Relaxed surfaces of PZn2GaN4 (Pm)

Miller indices refer to the conventional cell with roughly a = 7.4 Å, b = 6.2 Å, c = 7.4 Å, beta = 95.4°. A slab's termination, or an adsorbate's site, needn't be the most stable one. Unless it was free, the lattice is the bulk crystal's, which may come from another functional.

A (11-1) slab (12 Ga, 48 N, 12 P and 24 Zn atoms), relaxed in r2SCAN with the first 32 atoms held:
96
Lattice="9.6755 0 0 -4.3195 8.6744 0 0 0 25.4446" pbc="T T F"
Zn 5.754 5.465 11.035
Zn 3.104 1.027 11.124
N 4.772 3.63 11.185
N -2.151 7.94 11.277
Ga 2.915 4.185 11.393
Zn -4.085 8.497 11.391
N 1.742 2.612 11.521
N 4.434 6.86 11.594
Ga -1.483 3.904 12.009
Zn 1.215 8.241 12.005
N 7.006 2.385 12.097
N 0.004 6.584 12.161
P 5.396 2.644 12.416
P -1.587 6.965 12.44
N 4.579 1.255 12.457
N -2.44 5.507 12.487
N 0.113 1.016 12.975
P 1 2.363 13.03
N 2.743 5.281 12.971
P 3.663 6.701 13.014
N -0.019 3.699 13.285
Zn 7.86 1.088 13.445
Ga 0.877 5.443 13.435
N 2.676 7.945 13.355
N 5.254 3.466 13.852
N -1.762 7.675 13.93
Ga 6.158 5.16 14.047
Zn 3.48 0.835 14.064
N 2.133 2.322 14.186
N 4.818 6.565 14.251
Zn -3.682 8.325 14.339
Zn 3.324 3.888 14.41
N 8.871 1.167 7.11
Zn -0.036 2.929 7.2
N 1.919 5.42 7.168
Zn 2.65 7.184 7.261
N 5.83 0.123 7.466
N -1.226 4.402 7.494
Zn 0.055 5.83 7.507
Ga 7.093 1.463 7.573
N 4.063 4.124 8.137
N -2.92 8.576 8.068
Ga 2.498 1.345 8.216
Zn 5.171 5.712 8.163
P 9.482 0.177 8.284
P 2.499 4.489 8.338
N 4.327 7.435 8.299
N 1.614 3.007 8.374
N 6.79 2.799 8.884
P -1.96 4.22 8.905
N -0.143 7.2 8.88
P 0.767 8.542 8.919
N 4.072 1.212 9.224
Ga 4.93 2.97 9.334
N 6.74 5.46 9.294
Zn -2.077 7.264 9.328
N -0.39 0.94 9.803
N 2.262 5.168 9.874
Ga 0.508 2.651 10.005
Zn 3.219 7.007 10.002
N 1.861 8.483 10.137
N -0.816 4.067 10.182
Zn 0.376 5.835 10.293
Zn 7.381 1.374 10.388
Zn 1.693 7.984 15.062
Zn -0.945 3.528 15.17
N 0.727 6.122 15.248
N 7.786 1.765 15.33
Zn 5.856 2.329 15.449
Ga -1.131 6.664 15.439
N 4.692 0.673 15.639
N -2.305 5.077 15.585
Zn 1.496 2.091 16.122
Ga 4.15 6.406 16.105
N 0.271 0.463 16.207
N 2.958 4.897 16.169
P 1.353 5.153 16.515
P 8.354 0.833 16.559
N 0.52 3.771 16.572
N 3.21 8.015 16.557
P 3.944 0.587 17.124
N 5.712 3.545 17.129
N -1.291 7.782 17.088
P 6.627 4.903 17.159
Ga -3.16 7.882 17.237
Zn 3.783 3.478 17.283
N 5.651 6.24 17.283
N 2.936 1.785 17.414
N 1.228 6.003 17.914
Ga 1.883 7.727 17.856
N 8.202 1.497 18.018
Zn -0.793 3.294 17.969
Zn 6.309 1.977 18.177
N 5.086 0.447 18.316
N -1.941 4.841 18.318
Zn -0.666 6.22 18.255

A (10-1) slab (8 Ga, 32 N, 8 P and 16 Zn atoms), relaxed in r2SCAN with the first 32 atoms held:
64
Lattice="6.2648 0 0 0 10.1947 0 0 0 22.7963" pbc="T T F"
N 3.132 7.098 9.313
N 3.132 2.078 9.398
Zn 3.132 10.157 9.515
Zn 3.132 5.14 9.608
P 0 0.018 9.69
P 0 5.11 9.657
N 0 6.722 9.711
N 0 1.708 9.752
N 1.353 4.485 10.392
N 4.912 4.485 10.392
Ga 1.571 2.569 10.462
Ga 4.694 2.569 10.462
Zn 1.586 7.656 10.471
Zn 4.678 7.656 10.471
N 1.364 9.702 10.485
N 4.901 9.702 10.485
Ga 1.559 0.019 12.326
Ga 4.706 0.019 12.326
N 1.773 1.974 12.311
N 4.492 1.974 12.311
Zn 1.549 5.139 12.331
Zn 4.715 5.139 12.331
N 1.775 7.14 12.405
N 4.49 7.14 12.405
P 3.132 2.576 13.136
N 3.132 4.188 13.063
P 3.132 7.68 13.114
N 3.132 9.372 13.058
Zn 0 7.634 13.184
Zn 0 2.607 13.302
N 0 9.71 13.382
N 0 4.597 13.502
N 1.761 2.02 7.038
N 4.503 2.02 7.038
N 1.747 7.041 6.998
N 4.518 7.041 6.998
Zn 1.609 0.126 7.21
Zn 4.656 0.126 7.21
Ga 1.608 5.246 7.252
Ga 4.657 5.246 7.252
N 3.132 4.228 7.647
Zn 0 2.507 7.715
P 3.132 2.508 7.698
P 3.132 7.601 7.726
N 3.132 9.243 7.673
Zn 0 7.687 7.835
N 0 4.565 8.009
N 0 9.667 8.149
N 3.132 2.004 14.677
N 3.132 7.158 14.756
Zn 3.132 0.075 15.044
Zn 3.132 5.02 15.008
N 0 1.615 15.123
P 0 5.032 15.116
N 0 6.781 15.141
P 0 10.188 15.056
Ga 1.521 7.757 15.535
Ga 4.744 7.757 15.535
Zn 1.529 2.73 15.607
Zn 4.736 2.73 15.607
N 1.374 9.57 15.713
N 4.89 9.57 15.713
N 1.382 4.614 15.844
N 4.883 4.614 15.844
